Relaxed structures from a DFT study of these cases:
- S in place of one Cu atom in the top plane of the Cu(110) surface
- S in place of one Cu atom 1.2 Å below the Cu(110) surface
- S in place of one Cu atom 2.5 Å below the Cu(110) surface
- S in place of one Cu atom 3.7 Å below the Cu(110) surface

They can include metastable forms, forms that only their symmetry keeps from distorting, and reference structures, such as a clean host or a free molecule. Many lattices were held, and may come from another functional. Learned potentials proposed many of the starting structures, and made any amorphous part.

A slab (53 Cu and 1 S atoms), relaxed in rev-vdW-DF2 with the first 18 atoms held:
54
Lattice="7.6515 0 0 -2.5505 7.2139 0 0 0 23.7" pbc="T T F"
Cu 0 0 5.5
Cu 3.401 1.202 5.5
Cu -0.85 2.405 5.5
Cu 2.551 3.607 5.5
Cu -1.7 4.809 5.5
Cu 1.7 6.012 5.5
Cu 5.526 0.601 6.775
Cu 1.275 1.803 6.775
Cu 4.676 3.006 6.775
Cu 0.425 4.208 6.775
Cu 3.826 5.41 6.775
Cu -0.425 6.613 6.775
Cu 0 0 8.05
Cu 3.401 1.202 8.05
Cu -0.85 2.405 8.05
Cu 2.551 3.607 8.05
Cu -1.7 4.809 8.05
Cu 1.7 6.012 8.05
Cu 5.527 0.603 9.328
Cu 1.275 1.8 9.326
Cu 4.676 3.003 9.324
Cu 0.425 4.211 9.324
Cu 3.826 5.414 9.326
Cu -0.425 6.611 9.328
Cu 0 0 10.627
Cu 3.401 1.199 10.606
Cu -0.843 2.404 10.605
Cu 2.551 3.607 10.602
Cu 5.945 4.809 10.605
Cu 1.701 6.015 10.606
Cu 5.532 0.602 11.884
Cu 1.284 1.808 11.896
Cu 4.674 3.002 11.871
Cu 0.428 4.212 11.871
Cu 3.817 5.406 11.895
Cu -0.43 6.612 11.884
Cu 6.797 2.413 13.136
Cu -1.696 4.8 13.135
Cu 0 0 13.165
Cu 3.417 1.201 13.156
Cu 2.551 3.607 13.164
Cu 1.684 6.012 13.156
Cu 5.531 0.588 14.468
Cu 1.279 1.796 14.478
Cu 4.692 3.019 14.458
Cu 0.41 4.195 14.458
Cu 3.822 5.418 14.478
Cu -0.429 6.626 14.468
Cu 3.449 1.224 15.625
Cu 2.551 3.607 15.623
Cu 1.653 5.989 15.625
Cu 6.795 2.408 15.654
Cu -1.694 4.806 15.654
S -2.548 7.211 15.663

A slab (53 Cu and 1 S atoms), relaxed in rev-vdW-DF2 with the first 18 atoms held:
54
Lattice="7.6515 0 0 -2.5505 7.2139 0 0 0 23.7" pbc="T T F"
Cu 0 0 5.5
Cu 3.401 1.202 5.5
Cu -0.85 2.405 5.5
Cu 2.551 3.607 5.5
Cu -1.7 4.809 5.5
Cu 1.7 6.012 5.5
Cu 5.526 0.601 6.775
Cu 1.275 1.803 6.775
Cu 4.676 3.006 6.775
Cu 0.425 4.208 6.775
Cu 3.826 5.41 6.775
Cu -0.425 6.613 6.775
Cu 0 0 8.05
Cu 3.401 1.202 8.05
Cu -0.85 2.405 8.05
Cu 2.551 3.607 8.05
Cu -1.7 4.809 8.05
Cu 1.7 6.012 8.05
Cu 5.523 0.602 9.329
Cu 1.277 1.806 9.324
Cu 4.677 3.007 9.328
Cu 0.426 4.208 9.322
Cu 3.824 5.41 9.333
Cu -0.425 6.613 9.325
Cu 0 -0.001 10.604
Cu 3.402 1.205 10.615
Cu 6.799 2.406 10.614
Cu 2.549 3.61 10.608
Cu -1.698 4.812 10.609
Cu 1.696 6.011 10.609
Cu 5.533 0.595 11.882
Cu 1.27 1.802 11.877
Cu 4.669 3.014 11.883
Cu 0.422 4.208 11.882
Cu 3.829 5.416 11.89
Cu -0.428 6.618 11.882
Cu 3.383 1.196 13.149
Cu 0.035 0.015 13.199
Cu -0.836 2.404 13.155
Cu 2.522 3.607 13.175
Cu -1.687 4.818 13.166
Cu 1.688 6.008 13.165
Cu 5.552 0.618 14.417
Cu 4.674 2.982 14.413
Cu 3.845 5.455 14.366
Cu 1.271 1.794 14.463
Cu 0.395 4.226 14.507
Cu -0.414 6.58 14.483
Cu 3.418 1.15 15.597
Cu -0.857 2.439 15.6
Cu 2.54 3.498 15.704
Cu 5.849 4.815 15.7
Cu 1.77 6.019 15.702
S 3.723 5.141 16.656

A slab (53 Cu and 1 S atoms), relaxed in rev-vdW-DF2 with the first 18 atoms held:
54
Lattice="7.6515 0 0 -2.5505 7.2139 0 0 0 23.7" pbc="T T F"
Cu 0 0 5.5
Cu 3.401 1.202 5.5
Cu -0.85 2.405 5.5
Cu 2.551 3.607 5.5
Cu -1.7 4.809 5.5
Cu 1.7 6.012 5.5
Cu 5.526 0.601 6.775
Cu 1.275 1.803 6.775
Cu 4.676 3.006 6.775
Cu 0.425 4.208 6.775
Cu 3.826 5.41 6.775
Cu -0.425 6.613 6.775
Cu 0 0 8.05
Cu 3.401 1.202 8.05
Cu -0.85 2.405 8.05
Cu 2.551 3.607 8.05
Cu -1.7 4.809 8.05
Cu 1.7 6.012 8.05
Cu 5.525 0.602 9.33
Cu 1.278 1.805 9.323
Cu 4.673 3.003 9.327
Cu 0.425 4.208 9.322
Cu 3.826 5.411 9.332
Cu -0.424 6.609 9.322
Cu 0.002 0.004 10.604
Cu 3.399 1.195 10.608
Cu 6.8 2.402 10.605
Cu 2.549 3.608 10.612
Cu -1.699 4.804 10.614
Cu 1.7 6.014 10.611
Cu 5.529 0.597 11.894
Cu 1.27 1.802 11.875
Cu 4.677 3 11.877
Cu 0.423 4.205 11.885
Cu 3.826 5.418 11.882
Cu -0.427 6.61 11.876
Cu 2.532 3.6 13.149
Cu 0.026 0.002 13.184
Cu 3.38 1.198 13.164
Cu -0.824 2.42 13.169
Cu -1.689 4.824 13.156
Cu 1.678 5.986 13.175
Cu 5.575 0.581 14.357
Cu 4.665 3.032 14.404
Cu 3.844 5.41 14.42
Cu 1.255 1.796 14.477
Cu 0.408 4.206 14.535
Cu -0.435 6.623 14.465
Cu 2.533 3.646 15.605
Cu 5.949 4.781 15.605
Cu 3.355 1.286 15.677
Cu 6.725 2.341 15.7
Cu 1.743 6.051 15.695
S 5.291 0.73 16.648

A slab (53 Cu and 1 S atoms), relaxed in rev-vdW-DF2 with the first 18 atoms held:
54
Lattice="7.6515 0 0 -2.5505 7.2139 0 0 0 23.7" pbc="T T F"
Cu 0 0 5.5
Cu 3.401 1.202 5.5
Cu -0.85 2.405 5.5
Cu 2.551 3.607 5.5
Cu -1.7 4.809 5.5
Cu 1.7 6.012 5.5
Cu 5.526 0.601 6.775
Cu 1.275 1.803 6.775
Cu 4.676 3.006 6.775
Cu 0.425 4.208 6.775
Cu 3.826 5.41 6.775
Cu -0.425 6.613 6.775
Cu 0 0 8.05
Cu 3.401 1.202 8.05
Cu -0.85 2.405 8.05
Cu 2.551 3.607 8.05
Cu -1.7 4.809 8.05
Cu 1.7 6.012 8.05
Cu 5.526 0.602 9.323
Cu 1.279 1.805 9.324
Cu 4.676 3.008 9.325
Cu 0.425 4.209 9.332
Cu 3.825 5.409 9.325
Cu -0.429 6.612 9.325
Cu 7.647 0.001 10.606
Cu 3.404 1.203 10.606
Cu -0.848 2.417 10.614
Cu 2.55 3.613 10.617
Cu 5.95 4.804 10.618
Cu 1.698 6.002 10.615
Cu 5.525 0.604 11.879
Cu 1.264 1.815 11.857
Cu 4.679 3.008 11.883
Cu 0.425 4.211 11.938
Cu 3.821 5.413 11.883
Cu -0.416 6.604 11.858
Cu 3.427 1.223 13.138
Cu 5.072 7.202 13.138
Cu 6.76 2.401 13.175
Cu 2.556 3.624 13.165
Cu 5.944 4.8 13.166
Cu 1.739 6.024 13.176
Cu 1.272 1.79 14.339
Cu -0.426 6.64 14.339
Cu 4.66 3.04 14.532
Cu 3.838 5.39 14.532
Cu 5.524 0.608 14.551
Cu 0.046 0.016 15.588
Cu 3.35 1.2 15.587
Cu -0.694 2.487 15.63
Cu 2.357 3.566 15.622
Cu -1.513 4.866 15.624
Cu 1.54 5.947 15.631
S 0.423 4.217 16.668

A slab (53 Cu and 1 S atoms), relaxed in rev-vdW-DF2 with the first 18 atoms held:
54
Lattice="7.6515 0 0 -2.5505 7.2139 0 0 0 23.7" pbc="T T F"
Cu 0 0 5.5
Cu 3.401 1.202 5.5
Cu -0.85 2.405 5.5
Cu 2.551 3.607 5.5
Cu -1.7 4.809 5.5
Cu 1.7 6.012 5.5
Cu 5.526 0.601 6.775
Cu 1.275 1.803 6.775
Cu 4.676 3.006 6.775
Cu 0.425 4.208 6.775
Cu 3.826 5.41 6.775
Cu -0.425 6.613 6.775
Cu 0 0 8.05
Cu 3.401 1.202 8.05
Cu -0.85 2.405 8.05
Cu 2.551 3.607 8.05
Cu -1.7 4.809 8.05
Cu 1.7 6.012 8.05
Cu 5.524 0.605 9.329
Cu 1.283 1.808 9.328
Cu 4.67 3.002 9.325
Cu 0.431 4.212 9.325
Cu 3.818 5.406 9.328
Cu -0.423 6.609 9.329
Cu 0 0 10.557
Cu 3.401 1.202 10.62
Cu -0.851 2.419 10.598
Cu 2.55 3.607 10.621
Cu 5.952 4.795 10.598
Cu 1.699 6.012 10.62
Cu 5.501 0.614 11.89
Cu 1.296 1.829 11.898
Cu 4.682 3.006 11.9
Cu 0.419 4.208 11.9
Cu 3.804 5.384 11.897
Cu -0.401 6.601 11.89
S 5.099 7.213 12.959
Cu 3.418 1.204 13.186
Cu -0.851 2.42 13.187
Cu 2.55 3.607 13.179
Cu 5.951 4.795 13.186
Cu 1.682 6.011 13.186
Cu 5.526 0.611 14.538
Cu 1.281 1.818 14.539
Cu 4.686 3.01 14.497
Cu 0.414 4.206 14.497
Cu 3.818 5.397 14.54
Cu -0.426 6.605 14.537
Cu -0.001 0.001 15.719
Cu 3.398 1.204 15.654
Cu -0.847 2.4 15.692
Cu 2.549 3.608 15.659
Cu 5.946 4.816 15.692
Cu 1.701 6.012 15.654

A slab (53 Cu and 1 S atoms), relaxed in rev-vdW-DF2 with the first 18 atoms held:
54
Lattice="7.6515 0 0 -2.5505 7.2139 0 0 0 23.7" pbc="T T F"
Cu 0 0 5.5
Cu 3.401 1.202 5.5
Cu -0.85 2.405 5.5
Cu 2.551 3.607 5.5
Cu -1.7 4.809 5.5
Cu 1.7 6.012 5.5
Cu 5.526 0.601 6.775
Cu 1.275 1.803 6.775
Cu 4.676 3.006 6.775
Cu 0.425 4.208 6.775
Cu 3.826 5.41 6.775
Cu -0.425 6.613 6.775
Cu 0 0 8.05
Cu 3.401 1.202 8.05
Cu -0.85 2.405 8.05
Cu 2.551 3.607 8.05
Cu -1.7 4.809 8.05
Cu 1.7 6.012 8.05
Cu 5.525 0.598 9.331
Cu 1.275 1.804 9.301
Cu 4.676 3.009 9.331
Cu 0.426 4.211 9.32
Cu 3.826 5.411 9.325
Cu -0.426 6.61 9.319
Cu 3.411 1.198 10.59
Cu 6.791 2.409 10.59
Cu 2.568 3.625 10.589
Cu -1.694 4.809 10.614
Cu 1.693 6.011 10.615
Cu 5.085 7.198 10.59
Cu 5.511 0.598 11.892
Cu 4.691 3.009 11.892
Cu 0.419 4.233 11.894
Cu 3.826 5.411 11.903
Cu -0.42 6.588 11.894
S 1.274 1.8 12.092
Cu 3.412 1.188 13.181
Cu 6.789 2.419 13.182
Cu 2.557 3.622 13.173
Cu -1.685 4.818 13.179
Cu 1.685 6.003 13.179
Cu 5.094 7.198 13.173
Cu 5.523 0.602 14.469
Cu 4.678 3.005 14.469
Cu 0.423 4.22 14.541
Cu 3.825 5.41 14.473
Cu -0.423 6.601 14.542
Cu 1.275 1.803 14.635
Cu 3.432 1.205 15.664
Cu 6.769 2.402 15.664
Cu 2.588 3.624 15.657
Cu 5.913 4.793 15.665
Cu 1.737 6.027 15.665
Cu 5.062 7.196 15.657
